Relaxed surfaces of Cu3Nb7O19 (P21)

Miller indices refer to the conventional cell with roughly a = 6.1 Å, b = 20.3 Å, c = 6.3 Å, beta = 117.6°. A slab's termination, or an adsorbate's site, needn't be the most stable one. Unless it was free, the lattice is the bulk crystal's, which may come from another functional.

A (010) slab (6 Cu, 14 Nb and 38 O atoms), relaxed in r2SCAN+U with the first 35 atoms held:
58
Lattice="6.1177 0 0 -2.8982 5.5548 0 0 0 35.1128" pbc="T T F"
Nb 2.624 1.018 13.117
O 1.732 2.811 13.14
O 0.798 0.481 13.33
Nb -0.33 2.678 13.268
O 4.107 3.501 13.303
O 0.293 4.662 13.305
Nb 2.473 4.684 13.4
O 4.609 1.019 13.574
O 2.553 1.386 15.266
O 0.043 2.677 15.257
O 2.332 4.316 15.311
Cu 0.23 5.485 16.327
Nb 1.649 2.567 16.461
Cu -1.391 3.02 16.45
Cu 3.229 5.476 16.482
O 0.868 1.217 17.549
O 0.654 4.099 17.531
O 3.22 2.952 17.581
O -1.401 4.591 19.289
O 2.952 0.923 19.544
Nb 0.64 4.563 19.467
O 2.419 5.157 19.458
O -0.838 2.116 19.576
Nb 3.604 2.916 19.635
Nb 0.795 0.904 19.715
O 1.538 2.784 19.699
O 0.369 4.43 21.435
O 0.82 0.752 21.526
O 3.519 3.172 21.503
O 1.487 2.744 23.281
Nb 0.596 4.537 23.259
O 2.927 0.893 23.446
O -0.888 2.054 23.445
Nb 3.55 2.877 23.41
O 2.421 5.074 23.471
O 2.449 0.708 7.27
Nb 2.589 0.92 8.954
O 4.649 0.96 8.98
O 1.681 2.768 9.04
O 4.1 3.448 9.251
O 0.324 4.565 9.443
O 0.718 0.484 9.48
Nb -0.31 2.592 9.529
Nb 2.475 4.655 9.581
O -0.294 2.43 11.323
O 2.846 1.151 11.358
O 2.403 4.69 11.357
Nb 0.738 0.855 23.562
O -1.399 4.503 23.721
O 0.973 1.187 25.415
O 0.592 4.386 25.429
O 3.232 2.692 25.571
Cu 3.345 0.72 25.784
Nb 1.503 3.227 26.579
Cu 4.734 2.574 26.709
Cu -0.091 0.32 26.811
O 0.218 2.414 27.646
O 2.379 4.356 27.666

A (111) slab (24 Cu, 56 Nb and 152 O atoms), relaxed in r2SCAN+U with the first 108 atoms held:
232
Lattice="10.5897 0 0 5.2085 20.5349 0 0 0 28.9813" pbc="T T F"
O 1.421 1.441 11.71
O 11.783 11.76 11.705
O 13.975 13.788 11.653
Nb 5.411 13.897 11.848
O 10.59 7.232 11.901
Nb 12.128 13.815 11.857
O 3.389 7.659 11.985
Nb 8.741 13.625 11.982
O 11.922 15.687 11.978
O 9.224 1.433 12.083
O 8.996 11.653 12.062
O 5.513 15.668 12.246
O 13.965 17.597 12.335
Nb 1.676 3.292 12.395
O 5.314 19.617 12.415
Cu 2.509 0.102 12.468
O 1.837 5.276 12.451
O 8.58 15.529 12.542
Nb 12.103 17.534 12.508
Nb 5.387 17.669 12.499
O 5.108 1.323 12.57
Nb 8.879 3.434 12.572
Nb 5.006 3.51 12.606
Cu 5.257 10.509 12.576
Nb 8.717 17.363 12.619
Cu 7.977 0.183 12.744
Nb 10.647 10.473 12.668
O 7.032 3.346 12.758
O 4.904 5.317 12.775
Nb 12.29 7.045 12.943
O 9.085 5.252 13.035
O 12.037 9.21 13.006
O 6.989 13.286 12.988
O 10.439 13.692 13.049
O 11.784 19.468 13.012
Nb 8.904 7.172 13.101
Nb 5.03 7.298 13.152
O 9.222 9.167 13.219
O 8.97 19.443 13.228
O 7.042 7.179 13.285
O 3.179 3.162 13.714
O 4.736 13.34 13.729
O 10.416 17.22 13.668
O 7.028 17.651 13.72
O 11.063 3.059 13.815
O 5.103 9.125 13.833
Nb 5.151 0.005 13.939
Cu 7.821 10.274 13.86
O 12.619 13.407 13.857
Cu 10.541 0.011 14.038
Cu 2.7 10.111 14.098
O 3.185 7.022 14.285
O 11.017 7.034 14.373
O 10.69 11.304 14.377
O 4.781 17.293 14.425
O 8.809 2.779 14.503
O 12.613 17.254 14.505
O 5.359 3.184 14.571
O 8.766 13.287 14.823
O 6.802 0.94 14.88
O 6.574 11.259 14.875
Nb 6.92 13.314 15.027
Nb 10.792 13.396 15.018
O 5.382 6.731 15.07
O 6.714 15.186 15.148
O 8.77 7.157 15.154
O 3.788 11.151 15.231
Nb 3.533 13.123 15.151
O 4.015 0.931 15.252
O 10.894 15.166 15.415
O 8.756 17.095 15.505
Nb 7.057 2.791 15.565
O 7.218 4.775 15.62
O 10.695 19.115 15.584
Cu 13.099 20.135 15.637
O 10.489 0.821 15.739
Nb 3.67 2.933 15.742
Cu 10.639 10.008 15.745
O 13.961 15.028 15.711
Nb 6.894 17.032 15.677
Nb 10.768 17.167 15.668
Nb 10.387 3.008 15.776
Nb 5.439 9.972 15.837
Nb 14.098 16.862 15.789
O 1.824 2.844 15.928
O 10.286 4.815 15.945
Cu 7.977 20.216 15.913
Nb 7.081 6.543 16.113
O 3.876 4.751 16.205
O 6.828 8.709 16.175
O 12.371 12.784 16.158
O 5.231 13.19 16.218
O 6.576 18.966 16.181
Nb 3.695 6.671 16.271
Nb 10.411 6.797 16.321
O 4.014 8.666 16.389
O 14.351 18.941 16.398
O 1.833 6.677 16.455
O 5.208 16.719 16.838
O 8.56 2.66 16.883
O 10.117 12.838 16.899
O 12.409 17.15 16.89
O 5.854 2.557 16.984
O 10.484 8.623 17.003
Cu 2.613 9.772 17.03
O 7.411 12.905 17.027
Nb 5.151 20.038 17.109
Cu 10.541 20.044 17.208
O 5.094 14.311 7.484
O 10.818 12.493 8.02
O 5.073 18.31 8.111
O 4.974 3.845 8.229
O 8.682 3.888 8.198
Cu 12.604 11.964 8.223
O 8.608 14.149 8.192
O 12.375 18.388 8.2
O 6.436 12.282 8.586
O 10.656 16.11 8.566
O 5.097 7.848 8.716
O 3.785 12.209 8.706
Nb 3.669 14.287 8.737
Nb 6.756 14.258 8.653
O 13.896 16.123 8.675
O 8.679 8.038 8.798
Nb 10.45 14.252 8.78
O 6.699 16.105 8.777
O 8.47 18.089 8.861
O 6.808 1.921 8.973
O 1.819 3.825 9.027
Nb 14.112 18.044 9.091
Nb 6.784 3.707 9.153
O 6.912 5.831 9.158
Cu 10.517 11.033 9.253
Nb 10.805 18.039 9.322
Nb 10.043 3.981 9.439
O 10.356 5.864 9.441
Nb 6.702 17.99 9.367
Cu 7.747 0.498 9.518
O 10.339 1.919 9.484
Nb 3.577 4.079 9.495
O 10.334 19.859 9.452
Nb 6.816 7.559 9.633
Nb 5.35 11.099 9.553
O 12.369 14.066 9.575
O 12.372 7.906 9.699
O 6.69 9.773 9.704
O 3.625 5.862 9.835
O 6.504 19.977 9.824
Cu 8.446 20.203 9.784
O 3.828 9.816 9.899
O 5.067 14.344 9.939
Nb 10.064 7.711 10.006
Nb 3.617 7.818 10
O 14.311 19.862 9.967
O 4.933 17.564 10.47
O 12.322 17.912 10.519
O 8.382 3.802 10.573
O 10.279 9.666 10.551
Cu 12.934 10.783 10.565
O 7.323 13.919 10.609
O 10.064 13.926 10.584
Nb 10.473 0.579 10.707
O 5.624 3.745 10.678
Cu 8.086 10.556 10.755
Cu 5.356 0.506 10.879
O 8.376 7.457 11.097
O 5.61 7.598 11.174
O 9.969 17.654 11.181
O 3.38 3.228 11.266
O 5.363 11.852 11.258
O 7.212 17.717 11.285
O 10.619 3.741 11.364
Cu 8.041 9.553 17.413
O 5.826 6.44 17.534
O 8.566 6.468 17.479
O 5.415 10.839 17.522
O 7.427 16.697 17.627
O 10.22 16.809 17.61
O 3.564 2.385 17.669
O 10.773 2.741 17.713
O 1.543 0.512 17.971
O 11.987 10.72 18.116
O 10.823 6.121 18.204
Nb 12.165 12.672 18.152
Nb 5.656 12.895 18.187
O 9.311 0.418 18.34
O 3.505 6.516 18.263
Nb 8.92 12.609 18.426
O 3.449 12.657 18.431
O 9.118 10.692 18.48
O 12.11 14.702 18.488
O 5.518 14.646 18.583
Nb 11.945 16.503 18.742
Nb 9.078 2.436 18.829
Cu 5.415 9.473 18.804
Nb 5.387 16.703 18.819
O 5.422 18.643 18.77
Cu 7.789 19.767 18.791
Nb 5.151 2.37 18.912
O 5.307 0.196 18.955
O 8.787 14.568 19.017
Cu 13.397 19.674 19.027
Nb 1.853 2.36 19.05
Nb 8.571 16.398 19.107
O 14.139 16.541 19.088
O 7.225 2.176 19.22
O 1.891 4.179 19.253
Nb 10.747 9.454 19.274
O 7.041 12.397 19.34
O 5.231 4.161 19.35
Nb 9.112 6.114 19.401
Nb 5.019 6.214 19.449
O 10.67 12.672 19.353
O 9.203 4.141 19.497
O 12.13 8.085 19.478
O 12.248 18.37 19.529
O 8.708 18.416 19.607
Nb 1.716 6.196 19.657
O 9.278 8.108 19.665
Cu 7.382 8.354 19.797
O 7.318 6.044 19.86
O 5.496 7.996 19.902
O 10.853 1.818 20.035
O 3.521 1.999 20.002
O 10.479 16.686 20.01
Cu 5.517 20.328 19.959
O 6.867 16.472 20.07
Nb 10.485 19.075 20.054
O 3.495 6.074 20.597
O 10.776 6.026 20.673
O 10.876 10.239 20.771
O 10.536 19.548 21.686

A (13-2) slab (24 Cu, 56 Nb and 152 O atoms), relaxed in r2SCAN+U with the first 104 atoms held:
232
Lattice="10.8646 0 0 -4.9084 22.3481 0 0 0 28.4126" pbc="T T F"
Nb 1.019 13.101 11.659
O 0.062 17.219 11.832
Nb 9.846 1.828 11.874
O 2.972 6.015 11.899
Nb 2.534 1.592 11.982
O 7.962 8.149 11.957
O 2.635 17.144 11.995
O 5.545 5.938 12.062
O 4.518 15 12.056
Nb 6.403 1.777 12.174
O 4.366 1.416 12.341
O -0.794 12.422 12.303
O -2.233 14.807 12.258
O 9.904 3.633 12.42
Cu 0.032 9.235 12.506
O 2.861 12.764 12.542
O 7.939 5.529 12.557
Cu 3.002 20.198 12.593
Cu 5.258 9.101 12.72
O 0.961 14.686 12.682
O 6.539 16.864 12.663
Nb -2.528 20.275 12.745
O 2.233 3.389 12.787
O 0.776 5.874 12.846
Nb -2.482 16.472 13.002
Nb 4.52 16.771 13.03
O 8.267 1.166 13.088
O 6.347 3.36 13.064
O 2.949 10.131 13.068
O 5.246 12.383 13.072
O 7.855 12.285 13.207
Nb 1.085 16.529 13.239
O 0.012 1.126 13.251
Nb -1.085 5.251 13.464
Nb 2.482 5.034 13.574
O -1.368 9.92 13.566
O -2.355 18.571 13.584
O -0.981 21.094 13.644
O 6.052 0.565 13.778
Nb 6.344 5.249 13.783
Cu 2.605 8.447 13.84
Nb 8.135 8.613 13.8
O 6.588 9.829 13.841
Cu 0.349 19.768 13.815
O 2.396 0.969 13.884
O 0.892 11.877 13.882
O -3.889 20.943 13.892
O 2.926 16.018 14.038
O 4.326 5.028 14.092
O -1.406 7.136 14.125
O -0.776 16.461 14.114
O 4.211 18.403 14.054
Cu 5.575 19.692 14.056
Nb 2.724 11.718 14.248
O 1.406 18.254 14.248
Nb -1.145 11.983 14.265
O 6.654 7.085 14.364
O 2.658 20.7 14.376
Nb 6.276 11.788 14.498
Nb 4.239 0.514 14.712
O 8.23 4.702 14.738
O 5.32 15.905 14.671
Nb 7.791 0.279 14.821
O 2.355 6.836 14.796
O -2.972 15.831 14.834
O -0.062 4.625 14.9
O -1.089 13.687 14.895
Nb 0.796 0.463 15.012
O 4.463 11.108 15.142
O 3.025 13.494 15.097
O 9.624 0.103 15.18
O 4.297 2.32 15.258
Cu 5.29 7.922 15.345
O 2.332 4.216 15.395
O 8.119 11.45 15.38
Cu -2.605 18.885 15.432
O 6.219 13.373 15.521
O 0.932 15.55 15.501
O 7.491 2.075 15.625
Cu -0.349 7.787 15.559
Nb 2.73 18.962 15.584
O 6.033 4.56 15.685
Nb 2.775 15.159 15.841
O 0.74 2.047 15.903
O 8.207 8.818 15.906
O -0.361 11.07 15.91
Nb -1.087 15.458 15.869
O -2.249 22.2 15.927
O 2.249 10.971 16.046
Nb 6.343 15.216 16.077
O 0.361 22.161 16.09
Nb 4.173 3.938 16.303
Nb 7.74 3.72 16.413
O 3.889 8.607 16.405
O 2.903 17.257 16.423
O 4.277 19.78 16.483
Nb 0.737 3.935 16.622
Nb 2.528 7.3 16.638
O -4.463 21.6 16.617
Cu 7.863 7.134 16.678
O 0.981 8.515 16.68
Cu 5.606 18.455 16.654
O 1.368 19.63 16.731
O 2.746 22.003 16.723
O -1.057 14.164 7.147
O 3.012 13.248 7.448
O 6.588 14.201 7.388
O 2.788 3.129 8.017
O 6.18 3.149 7.954
Cu 2.849 11.501 8.054
O 1.219 15.147 8.475
O 7.707 0.71 8.656
O 9.556 2.916 8.656
Nb 2.926 14.506 8.72
Nb -0.694 14.778 8.692
O -1.085 16.641 8.891
Nb 4.604 3.285 9.012
O 2.712 9.864 8.956
O 6.302 18.943 9.027
O -1.331 19.47 9.038
Nb 7.822 2.877 9.105
Nb 6.593 14.427 9.079
O 3.467 16.517 9.076
Nb 1.377 3.123 9.293
O 4.571 5.001 9.477
O 4.752 13.92 9.506
O 6.459 16.238 9.482
O -2.409 14.088 9.647
O 2.706 6.891 9.725
O 7.736 4.655 9.849
O 1.016 4.765 9.821
O 1.223 18.166 9.768
O 6.38 7.098 9.892
Cu -2.01 21.002 9.932
O 3.222 19.93 9.977
Nb 3.087 21.827 9.97
Nb -0.768 18.106 10.083
O 0.009 13.542 10.157
Nb 2.979 17.861 10.211
O 3.004 2.694 10.33
O -2.277 11.387 10.335
O 5.677 2.452 10.353
Cu -0.458 10.849 10.36
O 2.55 13.717 10.417
Nb 6.574 17.93 10.394
Nb 4.623 6.716 10.648
O 0.654 1.993 10.702
O -1.08 6.515 10.664
Nb 2.905 10.064 10.73
O 4.191 11.35 10.718
O 9.601 0.042 10.787
Nb 7.955 6.332 10.81
O 8.061 2.152 10.918
Nb 1.333 6.602 10.92
Cu 8.229 9.741 11.034
O 1.312 11.154 10.982
O 6.492 13.155 10.984
O -2.426 17.452 11.037
Cu 5.81 20.977 11.142
O 4.247 8.487 11.212
O 4.77 17.939 11.24
O 1.72 22.161 11.186
O 1.247 8.391 11.353
Nb -2.525 12.986 11.388
Nb 4.467 13.265 11.448
O -2.622 22.169 11.355
O -3.84 19.643 11.476
O -0.981 19.68 11.533
Cu 0.433 20.852 11.464
O 9.56 3.712 16.684
O -1.403 17.087 16.757
O -2.782 14.606 16.869
O 4.54 14.948 16.957
O 3.858 5.883 17.126
Nb 8.139 10.548 17.143
Nb 3.96 10.652 17.143
O 6.622 16.89 17.059
O 1.14 5.838 17.187
O 6.255 10.31 17.236
Cu -0.013 18.343 17.175
O -3.032 19.411 17.241
Nb 0.612 10.536 17.414
O 2.459 3.188 17.519
O 7.708 5.542 17.529
O -0.403 14.556 17.496
O 2.258 14.485 17.605
Nb -2.538 21.256 17.575
Nb 4.669 21.539 17.567
O 5.054 3.282 17.767
O 4.286 12.237 17.948
Nb 1.194 21.377 17.868
O -1.106 9.841 18.05
O -2.557 12.143 18.028
O -0.796 20.86 17.97
O 9.528 1.068 18.126
Cu -0.196 6.666 18.214
O 2.611 9.998 18.235
Cu 2.059 16.892 18.201
O 7.555 3.074 18.264
O 0.699 12.09 18.315
O 0.226 3.43 18.465
Cu 5.134 6.183 18.503
Nb -2.879 17.719 18.583
Nb -2.683 14.053 18.744
O 2.032 0.316 18.785
Nb 3.896 14.116 18.766
O 5.527 0.608 18.887
Nb 0.629 14.066 19.039
O 2.431 20.803 18.953
O 5.302 20.803 18.969
O 6.409 13.911 19.068
Nb 1.688 2.219 19.183
O -2.552 15.919 19.162
O -1.379 18.522 19.293
Nb 6.174 2.264 19.372
Nb 8.133 5.805 19.361
O -1.524 7.133 19.424
Nb 9.385 2.385 19.487
O 1.033 15.854 19.544
Cu -0.068 17.285 19.486
O 4.143 15.683 19.604
Cu 5.299 17.063 19.685
O 6.678 18.253 19.684
O 2.454 13.519 19.806
O -1.031 13.715 19.886
O 6.391 6.403 19.958
O 8.978 4.31 20.07
O 7.825 1.715 20.308
O 0.041 1.872 20.369
O 2.707 2.871 20.371
Cu 5.687 4.827 20.597
O 5.37 3.059 20.765

A (10-1) slab (12 Cu, 28 Nb and 76 O atoms), relaxed in r2SCAN+U with the first 44 atoms held:
116
Lattice="6.4204 0 0 0 20.2827 0 0 0 25.3669" pbc="T T F"
O 2.322 2.977 10.885
O 2.251 6.99 10.929
O 2.006 15.186 11.045
Nb 1.887 13.375 11.144
Nb 0.02 10.121 11.238
O 1.579 11.209 11.238
Nb 1.94 17.202 11.169
O 1.551 19.112 11.232
O 6.248 3.218 11.313
O 6.188 6.8 11.289
Cu 3.131 10.142 11.331
Cu 3.005 0.001 11.425
O 6.308 13.359 11.443
O 4.556 1.068 11.519
O 4.585 8.971 11.525
O 6.368 16.941 11.468
Nb 6.116 20.262 11.518
Nb 4.248 3.233 11.613
Nb 4.195 7.06 11.587
O 4.129 5.044 11.711
O 3.884 17.131 11.827
O 3.814 13.118 11.871
O 0.816 1.1 12.684
O 0.73 8.917 12.683
O 1.156 5.022 12.832
O 5.613 11.191 12.868
O 5.547 19.068 12.892
Nb 0.978 3.154 13.034
Nb 0.917 6.928 13.007
Nb 5.219 13.127 13.113
Nb 5.264 16.919 13.138
O 2.985 2.808 13.157
O 2.942 7.234 13.195
O 1.657 13.236 13.164
O 1.736 17.105 13.176
O 5.47 15.095 13.28
O 5.347 3.063 13.47
O 5.308 6.965 13.462
Cu 4.627 9.987 13.93
Cu 1.631 20.251 13.953
Cu 1.152 10.11 14.096
Cu 4.576 20.128 14.119
O 3.857 13.204 14.58
O 3.895 17.106 14.587
O 2.231 12.175 6.721
O 4.754 2.295 6.831
Cu 2.995 10.51 6.999
O 4.043 5.301 7.13
O 2.329 15.341 7.308
O 2.034 18.73 7.275
O 3.997 8.984 7.389
Nb 3.863 3.534 7.801
O 6.133 7.172 7.845
O 4.572 13.452 7.767
O 4.622 17.199 7.786
Nb 4.259 7.141 7.859
Nb 2.608 13.511 7.852
Nb 2.695 17.178 7.895
Cu 5.791 1.365 8.063
O 2.093 2.954 8.077
O 2.262 7.092 8.269
Cu 1.297 20.045 8.426
Cu 4.704 10.14 8.709
O 0.809 13.422 9.043
O 0.851 17.04 9.135
O 0.701 4.953 9.353
O 4.538 3.356 9.513
Nb 0.895 6.968 9.46
Nb 5.351 13.37 9.539
O 0.456 1.09 9.586
O 3.169 12.977 9.64
Nb 5.418 17.152 9.62
Nb 0.947 3.152 9.688
O 4.391 6.898 9.651
O 3.228 17.477 9.685
O 5.046 15.21 9.834
O 0.486 8.912 9.907
O 5.431 11.343 9.961
O 5.492 19.011 10.11
O 1.129 2.977 14.863
O 3.581 5.05 14.906
O 1.074 6.689 14.893
Nb 3.888 6.851 14.954
Nb 2.017 17.047 15.034
O 6.339 17.165 15.006
Nb 3.916 3.003 15.114
O 3.71 8.956 15.088
O 6.261 13.092 15.055
Nb 1.809 13.239 15.073
O 3.703 1.011 15.317
O 1.812 15.172 15.33
O 1.832 19.054 15.323
O 1.873 11.104 15.476
O 5.398 3.329 16.105
O 5.342 6.948 16.216
Nb 4.684 13.381 16.443
Nb 2.537 9.534 16.533
O 2.684 7.382 16.617
Nb 5.207 17.149 16.627
Nb 3.225 19.639 16.63
O 2.777 3.196 16.68
Nb 0.735 6.924 16.721
O 5.14 19.29 16.654
Nb 0.882 3.351 16.814
O 2.808 13.165 16.762
O 4.934 15.191 16.777
O 3.175 17.612 16.872
O 0.735 8.84 17.269
Cu 6.212 0.383 17.35
Cu 6.017 10.399 17.448
O 0.806 5.211 17.504
O 5.482 12.2 17.527
O 3.609 10.059 17.771
O 0.503 2.012 17.9
O 6.369 17.243 17.875
O 2.57 0.037 18.055

A (101) slab (24 Cu, 56 Nb and 152 O atoms), relaxed in r2SCAN+U with the first 114 atoms held:
232
Lattice="10.5897 0 0 0 20.2827 0 0 0 29.3071" pbc="T T F"
Cu 2.7 9.987 11.467
O 0.1 11.209 11.557
O 8.766 13.236 11.687
O 6.714 15.163 11.712
Cu 7.977 20.251 11.682
O 8.756 17.105 11.766
Nb 6.92 13.295 11.885
Nb 0.203 13.375 11.863
Nb 6.894 17.07 11.946
Nb 0.178 17.202 11.916
Nb 3.533 13.127 12.038
O 0.304 15.186 11.979
O 3.185 6.965 12.136
O 6.574 11.241 12.056
Nb 3.508 16.919 12.083
O 6.576 19.059 12.142
O 3.179 3.063 12.174
O 0.427 6.99 12.221
O 0.473 2.977 12.29
O 3.372 15.095 12.293
O 3.788 11.191 12.425
O 3.761 19.068 12.359
Nb 5.151 20.262 12.891
Cu 10.541 0.001 12.987
O 8.809 2.808 13.014
O 5.359 3.218 13.017
O 5.382 6.8 12.956
O 8.77 7.234 12.973
Cu 0.049 10.142 13.111
O 1.781 12.949 13.084
O 5.231 13.359 13.081
O 5.208 16.941 13.142
O 1.819 17.375 13.125
Nb 5.439 10.121 13.208
O 6.802 1.05 13.673
O 6.828 8.926 13.739
O 7.218 4.954 13.805
O 10.117 13.118 13.808
O 7.411 13.204 13.924
O 10.163 17.131 13.877
O 4.015 1.1 14.042
Nb 7.081 6.777 14.015
O 4.014 8.917 13.956
O 7.405 17.106 13.962
Nb 7.057 2.985 14.061
O 10.286 5.044 14.119
Nb 3.67 3.154 14.213
Nb 10.387 3.233 14.235
Nb 3.695 6.928 14.152
Nb 10.411 7.06 14.182
O 1.833 6.963 14.332
O 1.824 3.095 14.411
O 3.876 5.022 14.386
Cu 2.613 10.11 14.416
O 10.489 1.068 14.541
O 10.484 8.971 14.569
Cu 7.89 20.128 14.631
Cu 8.081 9.987 14.676
O 5.487 19.112 14.738
O 5.482 11.209 14.766
O 3.558 13.236 14.896
O 1.505 15.163 14.921
Cu 2.768 20.251 14.891
O 3.548 17.105 14.975
Nb 1.711 13.295 15.094
Nb 5.584 13.375 15.072
Nb 5.56 17.202 15.125
Nb 8.914 13.127 15.247
O 5.685 15.186 15.188
Nb 1.686 17.07 15.155
O 8.566 6.965 15.345
O 1.366 11.241 15.265
Nb 8.89 16.919 15.292
O 8.56 3.063 15.383
O 5.808 6.99 15.43
O 1.367 19.059 15.351
O 5.854 2.977 15.499
O 8.753 15.095 15.502
O 9.169 11.191 15.634
O 9.143 19.068 15.568
Nb 10.532 20.262 16.1
Cu 5.332 0.001 16.196
O 3.6 2.808 16.223
O 0.151 3.218 16.226
O 0.173 6.8 16.165
O 3.562 7.234 16.182
Cu 5.43 10.142 16.32
O 7.162 12.949 16.293
O 0.022 13.359 16.29
O 7.2 17.375 16.334
Nb 0.23 10.121 16.417
O -0.001 16.941 16.351
O 1.594 1.05 16.882
O 1.62 8.926 16.948
O 2.01 4.954 17.014
O 4.908 13.118 17.017
O 2.202 13.204 17.133
O 4.954 17.131 17.086
Nb 1.873 6.777 17.224
O 9.395 8.917 17.165
O 2.196 17.106 17.171
O 9.397 1.1 17.251
Nb 1.849 2.985 17.27
O 5.077 5.044 17.328
Nb 5.179 3.233 17.444
Nb 9.051 3.154 17.422
Nb 9.077 6.928 17.361
Nb 5.203 7.06 17.391
O 7.215 6.963 17.541
O 7.205 3.095 17.62
O 9.257 5.022 17.595
Cu 7.994 10.11 17.625
O 5.281 1.068 17.75
Cu 2.682 20.128 17.84
O 10.448 13.146 7.445
O 7.216 13.156 7.52
O 10.45 17.185 7.517
O 7.17 17.249 7.55
O 3.208 17.108 8.217
O 3.364 13.108 8.267
O 5.41 11.306 8.523
Nb 8.922 13.266 8.459
O 5.362 15.186 8.458
Nb 8.846 17.084 8.497
O 5.094 18.943 8.539
O 1.413 15.071 8.61
O 8.78 15.208 8.623
Cu 7.255 10.797 8.705
Nb 1.584 13.113 8.728
Nb 5.542 13.229 8.683
Nb 1.463 16.897 8.747
Nb 5.6 17.101 8.749
Cu 3.216 19.246 8.701
O 1.204 11.187 8.831
O 1.334 19.214 8.915
O 9.088 11.168 8.953
O 9.158 19.185 8.963
O 10.513 6.809 9.737
O 3.648 2.921 9.819
O 10.417 3.205 9.817
O 3.463 7.142 9.77
Cu 5.179 10.08 9.884
O 7.087 13.158 9.9
O 10.371 13.331 9.913
O 7.147 17.273 9.932
Nb 10.495 20.02 9.871
Cu 5.167 20.236 9.854
Nb 10.578 10.272 9.975
O 10.336 17.031 9.982
O 1.448 1.186 10.309
O 1.8 4.976 10.512
O 9.199 8.93 10.532
O 1.415 8.952 10.461
O 4.743 13.188 10.586
O 7.088 3.007 10.689
Nb 1.589 6.865 10.676
O 7.14 7.042 10.678
O 2.042 13.154 10.683
O 4.8 17.044 10.651
O 2.023 17.096 10.721
O 9.256 1.051 10.799
Nb 1.709 3.056 10.811
O 5.122 5.078 10.822
Nb 9.014 3.104 11.027
Nb 5.019 3.23 11.019
Nb 8.962 6.921 11
Nb 4.852 7.026 11.01
Cu 7.731 10.038 11.097
Cu 2.76 20.214 11.064
O 8.987 5.03 11.215
O 5.165 1.097 11.348
O 5.119 8.947 11.366
O 0.209 19.144 11.566
O 5.172 9.003 17.741
O 0.262 19.089 17.941
O 0.216 11.239 17.96
O 6.984 15.172 18.092
Cu 2.621 10.073 18.243
Cu 8.24 20.179 18.211
Nb 6.957 13.246 18.28
Nb 0.362 13.371 18.288
Nb 7.009 17.062 18.307
Nb 0.529 17.167 18.297
O 6.715 11.193 18.508
Nb 3.672 13.197 18.496
O 0.259 15.219 18.485
O 3.339 3.013 18.625
O 3.358 6.955 18.586
O 8.883 13.149 18.618
Nb 3.792 17.007 18.631
O 8.831 17.184 18.629
O 0.638 3.046 18.721
O 0.581 6.903 18.656
O 3.581 15.117 18.795
O 3.966 19.094 18.846
O 6.772 19.071 18.775
O 3.933 11.327 18.998
Nb 5.393 0.131 19.332
O 5.635 6.889 19.326
O 8.884 3.017 19.408
O 5.6 3.19 19.394
O 8.824 7.132 19.375
Nb 5.476 9.879 19.436
Cu 0.202 20.221 19.423
Cu 0.214 10.095 19.453
O 1.733 13.062 19.488
O 5.554 13.347 19.49
O 1.918 17.283 19.537
O 5.458 16.95 19.57
O 6.813 9.044 20.344
O 6.883 1.027 20.354
O 4.048 9.073 20.392
O 4.177 1.046 20.476
Cu 8.716 0.656 20.603
Nb 3.797 2.971 20.579
Nb 10.429 3.087 20.625
Nb 3.918 6.756 20.56
Nb 10.371 6.96 20.558
Cu 2.165 9.105 20.606
O 3.969 4.93 20.697
O 7.191 5.067 20.684
O 10.561 1.165 20.784
Nb 7.049 3.125 20.849
O 0.02 5.045 20.849
Nb 7.125 6.943 20.81
O 0.287 8.802 20.768
O 2.017 2.967 21.04
O 2.173 6.967 21.09
O 8.755 3.015 21.787
O 5.521 7.043 21.79
O 8.801 7.107 21.757
O 5.523 3.005 21.862
